Relaxed surfaces of TiSc3N4 (R-3m)

Miller indices refer to the conventional cell with roughly a = 3.1 Å, c = 30.6 Å. A slab's termination, or an adsorbate's site, needn't be the most stable one. Unless it was free, the lattice is the bulk crystal's, which may come from another functional.

A (01-18) slab (20 N, 15 Sc and 5 Ti atoms), relaxed in r2SCAN:
40
Lattice="3.122 0 0 0 12.527 0 0 0 23.856" pbc="T T F"
Sc 1.561 1.618 7.498
N 0 3.218 7.491
N 0 9.271 7.546
Sc 1.561 10.958 7.512
N 0 12.523 7.459
Sc 1.561 4.771 7.575
N 0 6.386 7.625
Ti 1.561 7.825 7.754
Sc 0 0.051 9.685
N 1.561 1.63 9.663
Sc 0 3.206 9.724
N 1.561 4.808 9.743
N 1.561 7.795 9.701
N 1.561 10.978 9.668
Ti 0 6.256 9.798
Sc 0 9.431 9.75
N 0 0.067 11.912
Sc 1.561 1.652 11.916
Ti 1.561 4.746 11.928
N 0 6.244 11.903
Sc 1.561 7.841 11.94
N 0 9.426 11.944
Sc 1.561 11.01 11.928
N 0 3.249 11.953
Sc 0 0.062 14.106
Ti 0 3.237 14.058
N 1.561 4.685 14.113
Sc 0 6.287 14.132
N 1.561 1.698 14.155
N 1.561 7.863 14.193
Sc 0 9.442 14.171
N 1.561 11.042 14.188
Ti 1.561 1.668 16.102
N 0 3.107 16.231
N 0 0.222 16.311
Sc 1.561 4.722 16.281
Sc 1.561 11.062 16.344
N 0 6.275 16.365
Sc 1.561 7.875 16.358
N 0 9.497 16.397
